Relaxed structures from a DFT study of randomly placed Si atoms on Pd sites in Pd2Si (P-62m); 12.2 per 100 lattice sites, or 18% of the Pd sites

They can include metastable forms, forms that only their symmetry keeps from distorting, and reference structures, such as a clean host or a free molecule. Many lattices were held, and may come from another functional. Learned potentials proposed many of the starting structures, and made any amorphous part.

A periodic cell (103 Pd and 86 Si atoms), relaxed in PBEsol with the lattice free:
189
Lattice="-0.1098 -11.3875 7.1831 -9.8045 5.4761 6.9903 -9.7572 -5.5359 -10.3738" pbc="T T T"
Si -9.767 -5.666 -8.15
Pd -8.696 -7.645 -6.987
Si -11.883 -5.558 -7.035
Pd -8.982 -3.628 -7.037
Si -6.592 -3.736 -6.86
Si -13.173 -3.386 -6.77
Si -9.878 -9.616 -6.405
Si -9.736 -5.706 -5.599
Pd -7.246 -5.774 -5.401
Pd -11.229 -3.807 -5.3
Pd -13.58 -5.604 -5.159
Pd -10.73 -7.93 -4.891
Pd -10.491 -11.407 -4.67
Pd -8.267 -9.572 -4.425
Si -6.603 -7.693 -3.947
Pd -15.31 -3.899 -3.73
Si -8.863 -6.95 -3.575
Pd -8.82 -4.303 -3.625
Si -6.379 -4.225 -3.629
Pd -11.94 -1.615 -3.544
Si -13.149 -7.418 -3.38
Si -12.857 -3.81 -3.444
Pd -12.307 -9.697 -3.272
Pd -15.504 -6.874 -3.289
Si -9.586 -2.064 -3.274
Pd -11.38 -5.826 -3.203
Si -16.239 -1.745 -3.04
Si -10.171 -13.422 -2.912
Si -3.361 -1.928 -2.923
Pd -18.815 -1.659 -2.88
Pd -9.071 -15.537 -2.839
Si -8.543 -11.486 -2.848
Si -9.977 -9.247 -2.757
Si -4.562 -5.215 -2.436
Pd -4.974 -7.563 -2.177
Pd -7.286 -2.454 -2.001
Si -13.5 -11.215 -1.78
Pd -14.622 -9.073 -1.793
Si -16.359 -4.838 -1.823
Si -6.25 -11.067 -1.737
Pd -7.503 -8.907 -1.749
Pd -13.766 -5.271 -1.7
Si -18.628 -3.966 -1.73
Pd -10.828 -3.42 -1.676
Pd -14.167 -2.331 -1.721
Si -12.868 -0.245 -1.702
Pd -10.764 -11.387 -1.629
Si -9.532 -5.542 -1.614
Pd -10.426 -0.237 -1.63
Pd -11.545 -15.012 -1.488
Pd -7.424 -13.244 -1.457
Pd -7.154 -5.904 -1.516
Pd -17.057 -0.11 -1.394
Si -11.132 -7.902 -1.184
Pd -3.693 -3.484 -0.92
Pd -15.794 -6.897 -0.513
Si -13.417 -7.409 -0.419
Si -9.03 -10.279 -0.305
Pd -11.421 -5.725 -0.102
Si -6.192 -3.844 -0.125
Si -16.094 -1.981 -0.057
Pd -12.559 -9.692 0.021
Pd -5.498 -1.431 0.039
Pd -14.686 -0.059 -0.019
Pd -8.233 -0.068 -0.009
Si -6.451 -7.691 0.128
Pd -9.082 -7.403 0.095
Pd -4.714 -5.893 0.062
Pd -8.632 -4.102 0.074
Si -9.738 -1.958 0.118
Pd -12.16 -1.634 0.147
Si -1.497 -0.121 0.125
Si -10.35 -13.029 0.208
Si -12.68 -12.332 0.197
Pd -15.069 -11.104 0.196
Si -13.074 -3.865 0.199
Si -16.392 -9.072 0.312
Pd -5.696 -10.012 0.381
Pd -15.586 -4.228 0.361
Si -5.865 -12.609 0.483
Pd -18.143 -5.981 0.51
Si -3.174 -1.648 0.72
Pd -1.472 -3.354 1.035
Si -10.482 -9.123 1.257
Si -7.664 -11.22 1.378
Pd -13.707 -5.995 1.511
Pd -7.131 -5.935 1.689
Si -9.696 -5.811 1.745
Pd -10.982 -3.611 1.696
Pd -7.702 -2.139 1.72
Pd -14.481 2.262 1.702
Si -16.192 -6.24 1.809
Pd -4.385 -3.582 1.772
Pd -14.345 -2.199 1.815
Si -13.126 -0.032 1.805
Pd -10.482 -0.049 1.8
Si -6.545 0.113 1.769
Pd -4.065 0.495 1.847
Pd -14.289 -13.178 1.951
Pd -4.043 -11.643 1.953
Pd -7.526 -13.641 2.149
Si -10.482 -11.612 2.134
Si -14.793 -9.43 2.135
Pd -7.726 -8.867 2.094
Pd -4.753 -7.937 2.09
Si -3.335 -5.883 2.057
Pd -17.125 -11.656 2.268
Si -12.9 -11.027 2.322
Si -12.594 -8.11 2.297
Pd -17.908 -7.938 2.583
Si -6.389 -3.714 3.029
Si -13.023 -3.92 3.076
Pd -15.386 -4.451 3.229
Pd -11.566 -5.994 3.281
Pd -8.736 -4.186 3.252
Si -9.805 -1.972 3.291
Pd -5.462 -1.43 3.323
Si -9.881 1.788 3.407
Si -5.681 -12.786 3.515
Pd -12.263 -1.538 3.483
Pd -8.216 -0.065 3.505
Pd -12.406 1.388 3.517
Pd -8.469 -11.421 3.64
Si -3.413 -9.598 3.643
Si -9.867 -9.442 3.571
Pd -15.107 -7.392 3.591
Si -3.159 -2.1 3.581
Pd -5.728 -10.187 3.701
Pd -2.449 -4.306 3.748
Pd -5.835 1.681 3.669
Si -6.575 -7.66 3.785
Pd -8.909 -6.941 3.839
Pd -5.14 -5.673 3.779
Pd -2.511 -7.343 3.861
Pd -14.819 -11.232 3.962
Si -16.518 -9.536 4.048
Pd -12.261 -9.585 4.362
Pd -11.082 -3.675 4.704
Si -13.107 -7.125 5.021
Si -7.227 -5.114 5.033
Pd -7.383 -2.469 5.024
Pd -10.513 -0.02 5.002
Si -10.804 -7.711 5.101
Si -6.395 -0.125 5.166
Pd -7.92 -9.156 5.291
Pd -4.778 -8.042 5.342
Pd -4.534 -3.293 5.334
Si -7.401 2.675 5.338
Si -6.763 -11.473 5.422
Pd -13.579 -4.764 5.351
Pd -10.994 3.221 5.355
Si -4.199 -11.36 5.522
Si -3.385 -5.707 5.461
Pd -1.349 -9.345 5.586
Si -9.612 -5.35 5.637
Pd -14.654 -8.912 5.867
Si -12.624 -2.143 5.888
Si -9.384 -2.988 6.215
Si -9.353 1.702 6.215
Si -8.548 -0.629 6.32
Pd -5.47 -5.707 6.771
Si -12.016 0.162 6.857
Si -3.505 -9.582 6.996
Pd -9.262 -7.361 6.987
Pd -5.918 -9.884 7.115
Si -6.831 -7.685 7.106
Pd -2.719 -7.341 7.085
Pd -11.654 -5.861 7.064
Si -6.749 -3.667 7.086
Pd -12.293 -10.051 7.186
Si -9.937 -9.675 7.192
Si -13.049 -7.798 7.415
Si -13.09 -3.926 7.668
Si -11.013 -2.131 7.672
Si -8.756 -3.665 8.485
Si -8.295 -1.32 8.619
Pd -7.512 -5.836 8.737
Pd -8.022 -9.178 8.896
Pd -4.815 -7.88 8.883
Si -9.988 -5.992 8.902
Pd -11.165 -8.172 8.954
Pd -11.162 -3.903 9.236
Pd -10.569 -0.336 9.175
Si -6.714 -7.454 10.454
Pd -9.076 -7.354 10.702
Pd -11.692 -6.041 10.828
Pd -8.857 -4.377 10.86
Si -9.956 -2.253 11.064
Si -9.815 -5.999 12.535

A periodic cell (103 Pd and 86 Si atoms), relaxed in PBEsol with the lattice free:
189
Lattice="-10.1752 5.85 -7.299 -6.5856 -11.0496 -3.4052 -6.3461 -0.2026 13.828" pbc="T T T"
Pd -15.984 -3.751 -8.115
Si -12.842 1.83 -7.679
Si -13.181 -6.995 -7.092
Pd -12.365 -0.67 -7.056
Si -10.57 1.798 -6.936
Si -13.994 -3.856 -6.713
Pd -11.814 -5.139 -6.58
Si -16.319 -4.776 -5.857
Si -10.431 5.476 -5.901
Si -14.357 -1.767 -5.628
Pd -11.212 -7.698 -5.399
Si -9.801 -5.7 -5.268
Si -10.931 -3.34 -5.097
Pd -7.972 -2.272 -5.1
Pd -11.437 3.341 -5.13
Pd -14.201 -5.571 -4.915
Si -13.41 0.803 -4.887
Pd -10.931 0.633 -4.802
Si -18.63 -5.322 -4.69
Pd -12.367 -1.522 -4.287
Si -16.62 -1.309 -4.105
Pd -8.225 0.371 -4.102
Pd -8.927 4.526 -4.074
Si -6.893 -7.127 -3.951
Pd -15.625 -3.41 -3.9
Si -9.93 -1.545 -3.751
Pd -11.81 5.735 -3.795
Pd -11.654 -5.454 -3.661
Si -13.224 -3.63 -3.608
Si -15.473 0.702 -3.598
Si -10.274 -9.115 -3.526
Si -13.235 -7.353 -3.48
Si -9.831 2.299 -3.47
Pd -5.777 -1.508 -3.43
Pd -9.166 -6.98 -3.319
Pd -9.213 -4.03 -3.317
Si -6.816 -3.644 -3.203
Si -15.666 -7.18 -2.916
Pd -12.276 2.034 -2.719
Pd -8.338 -9.534 -2.244
Si -6.673 0.333 -2.189
Si -5.389 -7.488 -2.057
Si -16.489 -4.916 -2.143
Pd -17.694 -2.748 -2.105
Si -13.256 -0.311 -2.104
Pd -4.143 0.427 -2.103
Pd -7.701 2.581 -2.14
Pd -8.278 -1.649 -1.965
Pd -13.95 -5.47 -1.923
Pd -10.871 -0.366 -1.905
Pd -11.483 -7.64 -1.814
Pd -7.116 -5.607 -1.699
Si -10.212 -5.529 -1.694
Pd -4.683 -3.472 -1.693
Si -14.262 -2.538 -1.725
Pd -10.223 3.936 -1.674
Pd -11.619 -3.403 -1.612
Pd -14.761 1.553 -1.45
Si -13.378 3.567 -0.999
Si -1.791 0.129 -0.923
Si -19.702 -3.197 -0.685
Si -10.019 1.713 -0.622
Pd -15.849 -7.001 -0.457
Si -3.501 -1.463 -0.491
Pd -9.026 -7.216 -0.376
Pd -18.143 -5.045 -0.356
Si -16.16 -1.616 -0.431
Pd -5.924 -1.373 -0.387
Pd -8.994 -4.008 -0.349
Si -9.875 -9.398 -0.156
Si -10.084 -1.9 -0.188
Si -8.325 0.116 -0.212
Si -13.43 -7.434 -0.082
Pd -6.005 1.423 -0.147
Si -6.535 -7.439 0.048
Pd -15.506 -4.003 0.022
Si -6.555 -3.699 0.002
Pd -11.81 -5.661 0.105
Pd -18.479 -1.282 0.143
Pd -12.277 1.539 0.062
Pd -12.401 -1.385 0.267
Si -14.452 -0.131 0.332
Pd -4.792 -5.56 0.357
Si -13.153 -3.686 0.391
Pd -11.571 4.359 0.661
Pd -20.842 -4.808 0.843
Pd -7.394 -5.606 1.306
Pd -4.119 -2.972 1.276
Si -16.418 -5.723 1.42
Pd -8.109 -1.996 1.367
Si -9.796 -5.657 1.507
Si -17.528 -3.265 1.452
Pd -14.669 2.033 1.464
Pd -7.765 -8.829 1.611
Pd -4.068 -0.12 1.612
Pd -10.232 0.09 1.563
Pd -10.881 -7.885 1.673
Pd -10.931 -3.435 1.658
Si -6.516 -0.146 1.69
Pd -7.999 1.976 1.688
Pd -16.498 -0.08 1.825
Pd -14.293 -8.818 1.893
Pd -13.948 -5.876 1.882
Pd -14.546 -2.144 1.982
Si -12.273 1.083 2.419
Si -13.241 3.991 2.408
Pd -18.463 -5.38 2.537
Si -20.032 -3.566 2.788
Pd -18.871 -1.398 2.797
Si -16.842 2.046 2.831
Si -7.119 -3.813 2.914
Si -12.966 -3.779 3.137
Si -14.35 0.02 3.107
Pd -15.648 4.083 3.088
Pd -15.852 -4.233 3.187
Pd -12.184 -1.303 3.226
Si -12.765 -7.445 3.336
Si -9.854 -1.848 3.301
Pd -5.848 -1.805 3.34
Pd -5.728 1.465 3.326
Pd -11.991 -9.759 3.429
Pd -8.816 -6.958 3.358
Si -3.341 -2.065 3.396
Si -9.61 -9.251 3.51
Si -9.768 1.722 3.475
Pd -11.155 -5.491 3.598
Si -16.544 -1.865 3.581
Pd -8.178 -0.145 3.57
Si -15.585 -6.829 3.85
Si -9.171 -4.02 4.132
Si -12.391 2.69 4.149
Pd -17.302 0.465 4.642
Pd -13.752 -5.52 4.733
Si -20.043 -0.314 4.693
Pd -14.275 -2.58 4.841
Pd -4.028 -0.245 4.848
Pd -17.937 -7.152 4.867
Pd -19.7 -4.794 4.945
Si -14.69 2.777 4.919
Pd -14.185 -8.879 4.982
Si -17.258 -4.77 5.018
Si -18.768 -2.55 4.965
Pd -10.435 -0.148 5.147
Si -6.373 0.04 5.1
Si -7.558 -2.266 5.193
Pd -10.385 -10.881 5.307
Pd -11.403 -3.036 5.286
Pd -11.42 -7.949 5.417
Si -14.943 0.456 5.378
Pd -10.464 3.118 5.443
Si -16.056 4.978 5.368
Si -9.565 -6.277 5.505
Pd -7.05 -5.706 5.457
Si -12.755 -0.779 5.658
Si -16.584 -1.967 5.994
Pd -15.578 -6.954 6.426
Si -12.962 3.617 6.49
Pd -8.991 -4.076 6.62
Pd -11.641 -5.467 6.655
Pd -15.712 -4.064 6.812
Si -13.249 -3.571 6.804
Si -9.884 -1.856 6.827
Pd -5.61 -1.784 6.752
Pd -8.055 -0.23 6.777
Si -13.268 -7.186 6.883
Pd -11.999 1.317 6.969
Si -9.597 1.558 7.094
Pd -15.4 3.484 7.147
Si -12.603 -9.563 7.188
Si -6.602 -4.054 7.287
Si -15.547 -0.504 7.574
Si -12.635 -0.871 8.1
Pd -10.984 -7.803 8.273
Si -13.938 2.044 8.336
Si -9.907 -5.549 8.372
Pd -11.139 -3.261 8.358
Pd -14.643 -8.881 8.502
Pd -13.821 -5.35 8.499
Pd -7.853 -2.296 8.6
Si -6.283 -0.209 8.576
Pd -10.309 -0.351 8.659
Pd -12.108 1.533 9.782
Si -9.679 1.794 9.927
Pd -11.538 -5.634 10.138
Pd -12.26 -9.519 10.169
Pd -9.061 -4.346 10.218
Si -9.72 -2.026 10.341
Pd -8.004 -0.067 10.311
Pd -7.85 -2.488 11.956

A periodic cell (103 Pd and 86 Si atoms), relaxed in PBEsol with the lattice free:
189
Lattice="-10.1877 5.8321 -7.2728 -6.5823 -11.0115 -3.4054 -6.3798 -0.1806 13.8312" pbc="T T T"
Pd -15.972 -3.695 -8.175
Si -12.868 1.825 -7.665
Si -13.219 -6.985 -7.305
Pd -12.436 -0.756 -7.065
Si -10.621 1.754 -6.887
Si -13.995 -3.849 -6.736
Pd -11.83 -5.146 -6.585
Si -16.341 -4.681 -5.885
Si -10.444 5.453 -5.915
Si -14.379 -1.743 -5.663
Pd -11.266 -7.669 -5.429
Si -9.802 -5.675 -5.256
Si -10.966 -3.318 -5.105
Pd -8.001 -2.174 -5.059
Pd -11.468 3.351 -5.116
Pd -14.236 -5.473 -4.876
Si -13.433 0.823 -4.9
Pd -11.006 0.643 -4.761
Si -18.625 -5.287 -4.615
Pd -12.417 -1.516 -4.265
Si -16.605 -1.213 -4.142
Pd -8.97 4.602 -4.07
Pd -15.707 -3.348 -3.919
Pd -8.419 0.421 -3.78
Pd -11.819 5.734 -3.756
Pd -11.661 -5.408 -3.67
Si -9.959 -1.561 -3.706
Si -13.264 -3.605 -3.595
Si -10.294 -9.052 -3.498
Si -13.233 -7.269 -3.51
Si -15.425 0.738 -3.534
Si -9.835 2.389 -3.509
Pd -5.809 -1.43 -3.428
Pd -9.198 -6.919 -3.275
Pd -9.228 -3.973 -3.285
Si -6.831 -3.567 -3.15
Si -15.627 -7.144 -2.921
Pd -12.258 2.048 -2.635
Pd -8.339 -9.487 -2.242
Si -6.664 0.401 -2.156
Pd -7.651 2.699 -2.196
Si -5.421 -7.44 -2.139
Si -16.522 -4.878 -2.141
Pd -17.746 -2.711 -2.105
Pd -4.163 0.486 -2.112
Pd -20.568 -5.193 -2.044
Si -13.34 -0.437 -2.014
Pd -13.944 -5.386 -1.888
Pd -10.955 -0.414 -1.901
Pd -11.542 -7.571 -1.791
Si -14.562 -2.574 -1.809
Pd -8.291 -1.611 -1.836
Pd -7.11 -5.552 -1.681
Si -10.274 -5.466 -1.669
Pd -4.656 -3.361 -1.711
Pd -10.196 3.992 -1.655
Pd -11.643 -3.356 -1.599
Pd -14.75 1.542 -1.385
Si -1.734 0.146 -0.941
Si -13.376 3.564 -0.93
Si -10.163 1.719 -0.804
Pd -15.893 -6.947 -0.492
Si -3.479 -1.391 -0.47
Pd -9.047 -7.146 -0.382
Pd -18.208 -5.001 -0.369
Pd -5.889 -1.304 -0.368
Pd -9.019 -3.963 -0.331
Si -16.239 -1.591 -0.317
Si -8.4 0.262 -0.174
Si -9.861 -9.339 -0.137
Si -10.101 -1.847 -0.125
Pd -6.037 1.464 -0.129
Si -13.469 -7.387 -0.041
Si -6.548 -7.413 0.014
Si -6.561 -3.619 -0.035
Pd -15.549 -3.986 0.051
Pd -18.575 -1.296 0.142
Pd -11.842 -5.62 0.157
Pd -12.299 1.536 0.155
Pd -4.794 -5.488 0.284
Pd -12.408 -1.347 0.329
Si -13.193 -3.633 0.354
Si -14.485 -0.151 0.381
Pd -11.547 4.292 0.696
Pd -20.905 -4.758 0.818
Pd -7.375 -5.545 1.268
Pd -4.103 -2.923 1.273
Si -16.502 -5.713 1.404
Si -17.656 -3.295 1.447
Pd -8.081 -1.955 1.36
Si -9.788 -5.592 1.503
Pd -14.71 1.993 1.51
Pd -7.815 -8.761 1.612
Pd -4.069 -0.062 1.626
Pd -10.227 0.103 1.646
Pd -10.816 -7.836 1.719
Pd -10.951 -3.41 1.67
Si -6.505 -0.1 1.711
Pd -7.981 1.987 1.744
Pd -14.003 -5.845 1.899
Pd -16.573 -0.119 1.897
Pd -14.27 -8.788 1.956
Pd -14.578 -2.156 1.996
Pd -18.55 -5.428 2.52
Si -12.276 1.094 2.502
Si -13.203 3.918 2.508
Si -20.137 -3.614 2.84
Pd -18.938 -1.45 2.808
Si -7.053 -3.782 2.897
Si -16.876 2.026 2.891
Si -12.981 -3.767 3.137
Si -14.357 0.009 3.082
Pd -15.659 4.043 3.12
Pd -15.915 -4.24 3.17
Pd -12.179 -1.323 3.22
Si -12.735 -7.382 3.319
Si -9.823 -1.876 3.304
Pd -5.805 -1.763 3.331
Pd -8.768 -6.812 3.365
Si -3.33 -2.058 3.435
Pd -5.711 1.491 3.393
Pd -11.941 -9.669 3.5
Si -9.718 1.72 3.505
Si -9.564 -9.162 3.588
Pd -11.148 -5.436 3.619
Si -16.624 -1.919 3.628
Pd -8.121 -0.165 3.606
Si -15.547 -6.818 3.819
Si -9.072 -4.022 4.18
Si -12.48 2.61 4.32
Pd -13.747 -5.507 4.749
Si -20.084 -0.324 4.696
Pd -17.356 0.452 4.716
Pd -17.869 -7.187 4.803
Pd -14.331 -2.591 4.83
Pd -4.005 -0.232 4.9
Pd -14.226 -8.81 5.018
Pd -19.769 -4.95 4.954
Si -17.288 -4.732 5.042
Si -18.804 -2.63 4.971
Si -14.804 2.659 4.978
Pd -10.375 -0.195 5.135
Si -7.445 -2.271 5.229
Si -6.335 0.059 5.163
Pd -11.358 -3.025 5.282
Si -14.972 0.301 5.346
Pd -10.437 3.072 5.417
Si -16.047 4.936 5.408
Pd -11.556 -7.798 5.465
Si -9.635 -6.241 5.512
Pd -7.048 -5.669 5.468
Si -12.719 -0.823 5.594
Si -16.603 -1.835 6.073
Pd -15.634 -6.872 6.434
Si -9.644 -9.034 6.468
Si -13.048 3.553 6.627
Pd -11.682 -5.352 6.734
Pd -8.989 -4.091 6.673
Pd -15.766 -3.975 6.84
Si -13.265 -3.436 6.832
Si -9.819 -1.857 6.831
Pd -8.013 -0.223 6.836
Pd -5.567 -1.764 6.852
Pd -11.984 1.247 6.884
Si -13.343 -7.05 6.985
Si -9.584 1.557 7.094
Pd -15.41 3.42 7.22
Si -12.699 -9.442 7.254
Si -6.599 -4.03 7.309
Si -15.504 -0.414 7.712
Si -12.553 -1.013 8.01
Si -14.097 1.541 8.039
Pd -11.023 -7.761 8.266
Si -9.926 -5.54 8.416
Pd -11.083 -3.182 8.42
Pd -14.781 -8.804 8.518
Pd -13.868 -5.188 8.537
Pd -7.866 -2.29 8.656
Pd -10.317 -0.323 8.656
Si -6.27 -0.161 8.655
Pd -12.265 1.497 9.675
Si -13.328 -7.228 9.83
Si -9.803 1.85 9.899
Pd -12.362 -9.454 10.082
Pd -11.593 -5.552 10.153
Pd -9.086 -4.353 10.263
Pd -8.059 -0.021 10.32
Si -9.766 -1.994 10.368
Pd -7.882 -2.438 11.942

A periodic cell (103 Pd and 86 Si atoms), relaxed in PBEsol with the lattice free:
189
Lattice="-9.554 5.6445 3.5097 0.0655 11.4834 -10.6611 -9.6095 -5.7127 -10.5701" pbc="T T T"
Si -9.541 5.811 -19.324
Si -15.923 9.473 -17.8
Si -9.566 2.132 -17.519
Pd -8.629 4.34 -17.523
Pd -8.715 7.198 -17.537
Si -12.869 7.412 -17.472
Pd -11.162 5.704 -17.399
Pd -13.919 9.25 -16.19
Pd -13.607 5.318 -16.024
Pd -16.596 11.354 -15.99
Pd -7.52 9.075 -15.832
Pd -10.622 3.432 -15.634
Si -9.427 5.689 -15.633
Pd -6.96 5.946 -15.573
Si -11.308 7.861 -15.61
Si -14.975 7.322 -14.943
Si -12.111 1.611 -14.771
Pd -11.469 5.783 -14.297
Si -15.904 9.456 -14.312
Si -9.082 2.276 -14.236
Si -6.007 7.841 -14.218
Si -9.629 9.552 -14.211
Si -12.989 3.921 -14.113
Si -8.47 7.451 -14.103
Pd -12.021 9.745 -14.09
Pd -14.439 11.287 -14.131
Si -15.907 13.137 -14.141
Si -6.148 4.139 -13.878
Pd -17.076 6.409 -13.875
Pd -15.318 4.262 -13.671
Si -9.452 -1.471 -13.649
Pd -8.573 4.569 -13.563
Si -13.005 7.561 -13.531
Pd -10.383 0.673 -12.967
Pd -14.107 1.962 -12.714
Pd -11.13 3.394 -12.689
Si -12.694 -0.226 -12.628
Pd -4.11 8.474 -12.604
Pd -7.104 9.203 -12.485
Si -6.082 11.466 -12.495
Pd -13.954 13.67 -12.526
Si -15.142 6.519 -12.389
Si -12.791 11.466 -12.393
Pd -10.254 11.109 -12.329
Pd -10.284 -3.355 -12.106
Pd -7.858 1.779 -12.111
Si -10.399 5.682 -12.132
Pd -16.696 8.52 -12.124
Pd -13.882 9.32 -11.939
Si -6.646 5.259 -11.815
Pd -12.811 5.859 -11.65
Pd -8.468 6.988 -11.741
Pd -11.145 8.282 -11.732
Si -5.878 7.476 -11.187
Pd -17.348 5.857 -10.986
Si -9.343 13.422 -10.977
Pd -12.079 1.336 -10.864
Pd -15.163 4.155 -10.883
Si -9.058 9.336 -10.938
Pd -14.502 -0.141 -10.816
Si -15.97 1.865 -10.848
Si -9.808 1.855 -10.822
Pd -7.873 11.432 -10.846
Pd -11.68 13.061 -10.836
Pd -11.979 -1.621 -10.674
Si -12.89 3.506 -10.723
Pd -8.854 4.085 -10.742
Si -2.964 9.577 -10.65
Pd -5.373 13.004 -10.693
Si -8.101 -0.301 -10.591
Pd -1.439 11.488 -10.649
Pd -5.345 9.817 -10.399
Si -11.807 10.463 -10.383
Pd -14.111 11.593 -10.262
Si -3.978 5.498 -10.249
Si -9.612 -2.133 -10.071
Si -6.445 3.55 -10.121
Pd -15.041 7.395 -10.141
Si -12.73 7.743 -9.995
Si -11.184 5.206 -9.771
Si -9.578 6.905 -9.625
Si -2.503 7.481 -9.522
Pd -7.312 5.98 -9.318
Pd -10.837 15.157 -9.162
Pd -10.263 0.11 -9.07
Pd -16.702 0.232 -9.081
Si -12.843 -0.018 -9.017
Pd -7.978 1.881 -9.013
Pd -14.167 2.131 -8.976
Si -6.296 11.48 -8.957
Pd -10.041 11.686 -8.958
Pd -7.656 13.637 -9.032
Pd -17.121 3.237 -8.882
Si -15.958 5.43 -8.937
Pd -4.892 7.306 -8.924
Pd -10.809 8.823 -8.91
Si -6.408 0.028 -8.803
Pd -10.732 3.031 -8.843
Pd -13.429 5.23 -8.828
Pd -3.737 11.591 -8.821
Pd -1.119 9.333 -8.718
Pd -11.174 -3.563 -8.576
Pd -13.915 -2.51 -8.57
Pd -8.081 9.655 -8.635
Si -12.3 12.3 -8.469
Pd -14.084 9.396 -8.358
Si -7.962 -2.443 -8.328
Pd -5.066 4.286 -8.293
Si -8.924 4.531 -8.214
Si -12.676 7.267 -7.556
Si -6.82 7.701 -7.61
Si -3.41 2.217 -7.522
Pd -5.528 9.746 -7.433
Si -9.984 13.674 -7.409
Pd -8.596 15.722 -7.367
Pd -9.116 6.997 -7.263
Si -3.147 9.652 -7.313
Si -8.219 11.877 -7.305
Pd -5.73 -1.661 -7.211
Si -12.031 -1.49 -7.245
Pd -14.527 -0.11 -7.23
Pd -5.731 1.779 -7.197
Pd -15.051 7.047 -7.151
Pd -8.235 -0.35 -7.087
Si -18.187 1.16 -7.127
Pd -12.033 1.246 -7.08
Si -9.624 1.58 -7.084
Si -15.899 1.781 -7.071
Pd -11.229 5.183 -7.075
Pd -15.239 4.063 -6.979
Si -12.885 3.495 -6.877
Si -7.082 3.811 -6.875
Pd -2.439 7.425 -6.95
Si -9.916 9.795 -6.946
Pd -5.754 12.807 -6.895
Si -4.534 6.192 -6.786
Pd -2.515 4.43 -6.731
Si -9.878 -2.175 -6.414
Pd -12.203 9.198 -6.09
Pd -3.827 -0.025 -5.785
Pd -7.828 9.013 -5.789
Si -9.094 4.94 -5.706
Pd -6.815 6.218 -5.641
Si -11.004 7.149 -5.583
Pd -8.135 13.669 -5.55
Pd -5.007 4.174 -5.463
Si -6.475 -0.065 -5.448
Pd -10.581 2.97 -5.396
Pd -14.105 1.995 -5.274
Pd -7.874 1.957 -5.35
Pd -13.518 5.609 -5.295
Si -6.346 10.852 -5.285
Si -12.769 -0.11 -5.209
Pd -0.609 6.182 -5.186
Pd -10.282 -0.035 -5.118
Pd -4.678 8.093 -5.124
Si -11.153 11.159 -5.105
Si -8.844 11.188 -5.04
Si -5.186 1.864 -4.752
Si -2.798 4.829 -4.353
Pd -8.985 7.034 -4.199
Pd -11.107 5.286 -4.04
Pd -5.398 -1.299 -3.763
Si -1.645 2.819 -3.842
Si -5.078 5.973 -3.804
Si -12.811 3.643 -3.721
Si -6.837 7.947 -3.667
Pd -8.539 4.049 -3.563
Pd -8.036 -0.16 -3.429
Pd -11.904 1.41 -3.442
Si -9.503 1.78 -3.353
Si -6.199 3.695 -3.317
Si -9.691 9.351 -3.349
Si -3.618 1.742 -3.027
Pd -11.092 7.548 -2.497
Pd -7.003 6.007 -2.176
Si -9.547 5.709 -2.109
Pd -7.482 2.121 -1.892
Pd -10.765 3.509 -1.899
Si -7.864 9.615 -1.829
Pd -3.757 -0.173 -1.681
Si -4.565 3.409 -1.526
Pd -8.788 7.509 -0.522
Si -12.64 3.944 -0.383
Pd -8.558 4.25 -0.305
Pd -11.231 5.899 -0.251
Si -3.052 1.796 -0.036
Si -6.309 3.756 0.377
Si -9.517 5.672 1.429
